Relaxed structures from a DFT study of the aqueous half-reaction [VOCl2(OH)(H2O)2] + e⁻ ⇌ [VOCl2(OH)(H2O)]⁻ + H2O

They can include metastable forms and fragments. Learned potentials proposed many of the starting structures.

A dissolved species (2 Cl, 3 H, 3 O and 1 V atoms, charge -1, doublet), relaxed in B3LYP-D4 in a continuum of water:
9
pbc="F F F"
V -0.401 0.07 -0.499
Cl 1.417 0.454 -1.945
Cl -1.272 -1.615 -1.922
O 0.843 1.054 0.924
O -0.625 -1.09 0.959
O -1.521 1.207 -0.62
H 1.742 1.263 0.617
H 0.943 0.548 1.748
H -1.125 -1.892 0.739

A dissolved species (2 Cl, 5 H, 4 O and 1 V atoms, charge -1, doublet), relaxed in B3LYP-D4 in a continuum of water:
12
pbc="F F F"
V -0.693 -0.442 -0.324
Cl 0.509 -2.073 0.97
Cl -1.203 1.704 -1.303
O -1.85 -0.097 1.131
O 0.869 1.013 0.879
O -1.518 -1.399 -1.309
O 1.078 -0.381 -1.57
H -1.759 -0.767 1.826
H 0.955 0.71 1.797
H 0.455 1.889 0.94
H 1.888 -0.661 -1.111
H 1.267 0.503 -1.926

A dissolved species (2 Cl, 1 H, 2 O and 1 V atoms, charge -1, doublet), relaxed in B3LYP-D4 in a continuum of water:
6
pbc="F F F"
V -0.245 0.275 -0.24
Cl -0.179 1.487 1.7
Cl 1.788 0.785 -1.16
O -1.407 0.865 -1.182
O -0.308 -1.49 0.156
H 0.352 -1.922 0.726

A dissolved species (2 Cl, 3 H, 3 O and 1 V atoms, charge -1, doublet), relaxed in B3LYP-D4 in a continuum of water:
9
pbc="F F F"
V 0.128 -0.402 0.349
Cl 1.546 1.505 0.552
Cl -1.96 -1.398 -0.234
O 0.065 0.205 -1.651
O -0.577 -0.01 2.044
O 1.131 -1.643 0.443
H 0.431 1.072 -1.895
H -0.761 0.079 -2.149
H -0.003 0.592 2.542

A dissolved species (2 Cl, 3 H, 3 O and 1 V atoms, charge -1, doublet), relaxed in B3LYP-D4 in a continuum of water:
9
pbc="F F F"
V -0.081 0.659 -0.312
Cl 1.693 0.233 -1.8
Cl -1.083 2.154 -1.866
O 0.658 -1.132 0.597
O 0.323 1.673 0.86
O -1.754 -0.166 -0.099
H 1.626 -1.216 0.591
H 0.377 -1.288 1.515
H -1.759 -0.917 0.515

A dissolved species (2 Cl, 1 H, 2 O and 1 V atoms, charge -1, doublet), relaxed in B3LYP-D4 in a continuum of water:
6
pbc="F F F"
V 0.207 0.141 0.197
Cl -0.858 2.134 0.583
Cl 1.848 0.795 -1.264
O -0.947 -0.931 -0.703
O 0.912 -0.317 1.565
H -1.162 -1.821 -0.377

A dissolved species with 12 outer waters (2 Cl, 27 H, 15 O and 1 V atoms, charge -1, doublet), relaxed in B3LYP-D4 in a continuum of water:
45
pbc="F F F"
V -2.194 0.62 0.172
Cl -1.174 1.838 -1.602
Cl -2.553 -1.218 -1.362
O -1.182 1.924 1.377
O -1.674 -0.655 1.486
O -3.692 1.121 0.373
H -0.436 2.514 1.075
H -0.935 1.576 2.276
H -2.011 -1.57 1.388
O -2.364 -3.417 1.03
H -2.605 -3.101 0.141
H -1.425 -3.705 0.933
O 0.704 4.228 3.578
H 1.327 4.946 3.761
H 0.815 4.039 2.619
O 0.927 -1.362 1.002
H 1.174 -0.883 0.172
H -0.006 -1.075 1.18
O 0.33 -4.008 0.695
H 0.736 -4.498 1.427
H 0.646 -3.075 0.801
O 0.908 3.492 0.903
H 1.691 2.891 0.752
H 0.884 4.105 0.152
O 2.101 0.198 2.863
H 2.742 -0.268 3.42
H 1.75 -0.481 2.225
O 1.573 0.141 -1.21
H 1.685 -0.407 -2.026
H 0.763 0.664 -1.369
O 1.643 -1.334 -3.521
H 1.647 -2.288 -3.349
H 0.71 -1.123 -3.764
O -0.594 0.591 3.636
H -0.998 -0.081 3.035
H 0.374 0.466 3.526
O -0.966 -0.534 -4.029
H -0.903 0.435 -3.978
H -1.46 -0.772 -3.214
O 2.915 1.727 0.653
H 2.749 1.222 1.481
H 2.577 1.141 -0.059
O -2.46 -1.313 -6.262
H -1.822 -1.672 -6.896
H -1.916 -1.04 -5.49

A dissolved species with 12 outer waters (2 Cl, 27 H, 15 O and 1 V atoms, charge -1, doublet), relaxed in B3LYP-D4 in a continuum of water:
45
pbc="F F F"
V 1.939 -0.855 -0.12
Cl 2.895 0.508 -1.744
Cl 1.372 -2.478 -1.828
O 2.974 0.318 1.219
O 2.672 -2.245 0.868
O 0.439 -0.4 0.305
H 2.699 1.274 1.155
H 2.779 0.069 2.165
H 2.491 -3.127 0.506
O 3.368 4.657 2.733
H 2.809 4.009 2.241
H 2.734 5.217 3.205
O 0.014 1.162 2.588
H 0.005 0.586 1.793
H -0.913 1.28 2.843
O -2.21 -1.298 0.681
H -1.287 -0.972 0.653
H -2.705 -0.669 0.111
O 1.903 2.789 1.331
H 1.162 2.412 1.854
H 1.475 3.136 0.507
O -0.829 1.421 -1.414
H -0.397 0.817 -0.772
H -1.789 1.223 -1.329
O -1.74 -3.241 -1.2
H -1.945 -2.602 -0.469
H -0.788 -3.104 -1.374
O -2.764 -1.475 -3.151
H -2.478 -2.185 -2.533
H -1.911 -1.056 -3.421
O 0.623 3.683 -0.92
H 0.002 2.94 -1.121
H 0.055 4.439 -0.707
O -3.378 0.364 -1.246
H -3.29 -0.282 -1.998
H -4.266 0.745 -1.309
O -0.299 -0.247 -3.6
H 0.299 -0.898 -3.186
H -0.438 0.422 -2.89
O 2.15 -0.161 3.737
H 2.614 0.379 4.395
H 1.315 0.324 3.546
O -2.26 -5.842 -0.428
H -3.019 -6.124 -0.96
H -2.085 -4.914 -0.715

A dissolved species with 12 outer waters (2 Cl, 29 H, 16 O and 1 V atoms, charge -1, doublet), relaxed in B3LYP-D4 in a continuum of water:
48
pbc="F F F"
V -1.203 -1.254 -1.456
Cl -0.238 -2.79 0.203
Cl -1.983 0.657 -2.708
O -2.644 -0.938 -0.203
O -0.019 0.31 -0.117
O -1.768 -2.39 -2.424
O 0.645 -1.04 -2.442
H -2.624 -1.574 0.529
H -0.26 0.231 0.835
H -0.13 1.255 -0.376
H 1.401 -1.528 -2.031
H 0.974 -0.104 -2.566
O -5.119 -1.051 -1.316
H -5.684 -1.403 -0.613
H -4.211 -1.022 -0.915
O 2.668 -2.327 -1.069
H 2.004 -2.853 -0.584
H 2.802 -1.535 -0.484
O 2.679 -0.042 0.376
H 1.732 0.124 0.146
H 2.685 -0.08 1.363
O 5.035 -3.672 -1.57
H 4.198 -3.195 -1.36
H 5.535 -3.663 -0.74
O -2.71 0.415 3.528
H -3.325 -0.275 3.82
H -3.072 0.735 2.663
O 1.62 1.449 -2.772
H 2.522 1.449 -2.37
H 1.095 2.039 -2.2
O -0.371 2.858 -1.123
H -1.047 2.449 -1.7
H -0.882 3.225 -0.358
O -1.909 3.579 1.015
H -2.441 2.744 1.043
H -1.416 3.591 1.849
O 2.316 -0.202 3.11
H 1.334 -0.252 3.017
H 2.482 0.622 3.592
O -3.38 1.272 1.024
H -3.078 0.471 0.495
H -4.312 1.402 0.794
O -0.355 -0.466 2.489
H -1.21 -0.23 2.93
H -0.472 -1.356 2.11
O 4.075 1.31 -1.512
H 3.673 0.881 -0.716
H 4.384 2.176 -1.206

A dissolved species with 12 outer waters (2 Cl, 29 H, 16 O and 1 V atoms, charge -1, doublet), relaxed in B3LYP-D4 in a continuum of water:
48
pbc="F F F"
V -0.57 0.655 0.05
Cl 0.203 -0.738 1.947
Cl -1.26 2.455 -1.395
O -2.324 0.58 0.736
O -0.221 2.418 1.526
O -0.507 -0.5 -1.083
O 1.489 1.13 -0.233
H -2.595 -0.286 1.107
H 0.256 2.198 2.364
H -1.112 2.743 1.802
H 1.753 2.051 -0.013
H 1.806 0.995 -1.17
O 0.065 -0.2 -3.804
H 0.234 -1.09 -4.149
H -0.246 -0.345 -2.885
O 2.332 1.051 -2.78
H 1.587 0.61 -3.25
H 2.13 2.013 -2.835
O -0.716 -4.408 -0.605
H 0.075 -3.884 -0.902
H -0.576 -5.313 -0.922
O -2.891 2.822 2.022
H -3.144 2.64 2.939
H -2.835 1.927 1.58
O 1.23 -2.705 -1.412
H 1.897 -2.508 -0.715
H 0.645 -1.92 -1.391
O 1.15 1.681 3.782
H 2.088 1.925 3.728
H 1.117 0.751 3.487
O -2.563 -2.438 -1.412
H -2.019 -3.232 -1.217
H -1.911 -1.708 -1.376
O -1.201 -3.659 2.03
H -1.013 -4.011 1.129
H -0.668 -2.842 2.077
O 1.825 3.835 0.359
H 2.466 4.112 1.031
H 1.004 3.6 0.851
O 1.486 3.716 -2.471
H 1.806 3.891 -1.563
H 0.58 3.383 -2.303
O -3.4 -2.044 1.25
H -3.249 -2.17 0.286
H -2.726 -2.639 1.647
O 2.902 -1.906 0.678
H 3.467 -1.187 0.356
H 2.155 -1.45 1.12
